Relaxed point defects in Li11Ti24N36 (Cmm2)

Each is one defect in a periodic cell, named by the atoms that it adds and removes. Nearby atoms may have rearranged, and its site needn't be the most stable one. Unless it was free, the lattice is the bulk crystal's, which may come from another functional.

One interstitial H atom (HLi11N36Ti24), relaxed in r2SCAN with the lattice free:
72
Lattice="0 -8.2073 0.0071 0 0.0079 -9.1792 8.9262 12.3109 -0.0107" pbc="T T T"
N 0.724 -0.017 -7.768
N 8.209 4.086 -7.771
Ti 1.488 -6.091 -7.65
Ti 1.435 -2.064 -7.718
Ti 4.458 -2.048 -7.716
Ti 4.475 2.056 -7.719
Ti 7.445 6.22 -7.661
Ti 7.498 10.247 -7.729
N 1.489 -4.122 -7.525
N 4.453 0.01 -7.468
N 4.479 4.114 -7.472
N 7.444 8.189 -7.536
N 0.003 -2.087 -6.264
N 2.928 -2.011 -6.326
N 2.935 2.012 -6.321
N 6.004 2.093 -6.33
N 5.998 6.115 -6.325
N 0.003 -6.12 -6.247
Ti 2.927 -4.067 -6.082
Ti 6.006 8.244 -6.092
Ti 0.003 -4.093 -6.03
Ti 3.123 -0.004 -5.954
Ti 5.81 4.1 -5.957
Ti 0.003 0.005 -5.866
N 1.513 -4.088 -4.588
Li 1.494 -2.039 -4.595
N 1.507 0.002 -4.605
N 4.45 0 -4.611
Li 1.493 2.055 -4.609
Li 7.439 2.065 -4.598
N 4.483 4.104 -4.615
N 7.426 4.106 -4.608
Li 7.439 6.159 -4.612
N 7.42 8.223 -4.599
Li 4.444 2.057 -4.519
Li 4.489 6.161 -4.523
Ti 0.003 -4.105 -3.145
Ti 2.945 -4.071 -3.117
Ti 2.981 -0.014 -3.058
Ti 5.952 4.09 -3.061
Ti 5.988 8.24 -3.128
Ti 0.003 -8.19 -3
N 0.003 -6.14 -2.904
N 2.987 -2.053 -2.903
N 0.003 -2.047 -2.877
N 2.992 2.065 -2.911
N 5.946 2.05 -2.906
N 5.941 6.168 -2.915
N 1.508 -4.113 -1.695
N 1.513 0.012 -1.745
N 4.459 0.009 -1.693
N 4.474 4.112 -1.697
N 7.42 4.115 -1.748
N 7.425 8.198 -1.706
Ti 1.544 2.104 -1.555
Ti 7.388 6.208 -1.559
Ti 1.455 -2.065 -1.47
Ti 4.45 -2.053 -1.493
Ti 4.483 2.05 -1.496
Ti 7.478 10.246 -1.481
Li 3.011 0.011 -0.161
Li 5.922 4.114 -0.164
H 0.003 -7.141 -0.084
N 0.003 -6.114 -0.054
Li 0.003 -4.154 -0.055
Li 2.971 -4.107 0
N 0.003 -2.192 -0.05
N 2.965 -2.022 0.003
N 2.981 2.033 -0.007
N 5.968 2.082 -0.001
N 5.952 6.137 -0.011
Li 5.962 8.204 -0.011
